Relaxed crystal structures

ZnSnSb2 (R3m), relaxed in r2SCAN+rVV10:
{"group": "R3m", "cell": {"a": 4.444, "c": 21.744}, "sites": [["Zn", "3a", 0, 0, 0], ["Sb", "3a", 0, 0, 0.1259], ["Sn", "3a", 0, 0, 0.5177], ["Sb", "3a", 0, 0, 0.6458]]}

Zn4Sn5Bi6Te (F-43m), relaxed in r2SCAN+rVV10:
{"group": "F-43m", "cell": {"a": 12.867}, "sites": [["Te", "4a", 0, 0, 0], ["Sn", "4b", 0.5, 0.5, 0.5], ["Zn", "16e", 0.1183, 0.1183, 0.1183], ["Sn", "16e", 0.6267, 0.6267, 0.6267], ["Bi", "24g", 0.0162, 0.25, 0.25]]}

Zn4Sn5Sb6Te (F-43m), relaxed in r2SCAN+rVV10:
{"group": "F-43m", "cell": {"a": 12.584}, "sites": [["Te", "4a", 0, 0, 0], ["Sn", "4b", 0.5, 0.5, 0.5], ["Zn", "16e", 0.1213, 0.1213, 0.1213], ["Sn", "16e", 0.6282, 0.6282, 0.6282], ["Sb", "24g", 0.0139, 0.25, 0.25]]}

Sc4Ir2Zn3Sn4 (P-43m), relaxed in r2SCAN+rVV10:
{"group": "P-43m", "cell": {"a": 6.375}, "sites": [["Ir", "1a", 0, 0, 0], ["Ir", "1b", 0.5, 0.5, 0.5], ["Zn", "3c", 0, 0.5, 0.5], ["Sn", "4e", 0.2455, 0.2455, 0.2455], ["Sc", "4e", 0.757, 0.757, 0.757]]}

ZnSnSb2 (P3m1), relaxed in r2SCAN+rVV10:
{"group": "P3m1", "cell": {"a": 4.427, "c": 7.313}, "sites": [["Zn", "1b", "1/3", "2/3", 0], ["Sb", "1b", "1/3", "2/3", 0.378], ["Sn", "1c", "2/3", "1/3", 0.5543], ["Sb", "1c", "2/3", "1/3", 0.9357]]}

Zn2SnAs2Po (P3m1), relaxed in r2SCAN+rVV10:
{"group": "P3m1", "cell": {"a": 4.228, "c": 10.427}, "sites": [["Zn", "1a", 0, 0, 0], ["As", "1a", 0, 0, 0.2359], ["Sn", "1b", "1/3", "2/3", 0.3437], ["As", "1b", "1/3", "2/3", 0.5893], ["Zn", "1c", "2/3", "1/3", 0.627], ["Po", "1c", "2/3", "1/3", 0.9]]}

BeZnSnAs2Po (P3m1), relaxed in r2SCAN+rVV10:
{"group": "P3m1", "cell": {"a": 4.145, "c": 10.061}, "sites": [["Be", "1a", 0, 0, 0], ["As", "1a", 0, 0, 0.2237], ["Sn", "1b", "1/3", "2/3", 0.3385], ["As", "1b", "1/3", "2/3", 0.5922], ["Zn", "1c", "2/3", "1/3", 0.6356], ["Po", "1c", "2/3", "1/3", 0.9187]]}

Zn2SnAs2Te (P3m1), relaxed in r2SCAN+rVV10:
{"group": "P3m1", "cell": {"a": 4.19, "c": 10.268}, "sites": [["Zn", "1a", 0, 0, 0], ["As", "1a", 0, 0, 0.2412], ["Sn", "1b", "1/3", "2/3", 0.3528], ["As", "1b", "1/3", "2/3", 0.601], ["Zn", "1c", "2/3", "1/3", 0.6437], ["Te", "1c", "2/3", "1/3", 0.9111]]}
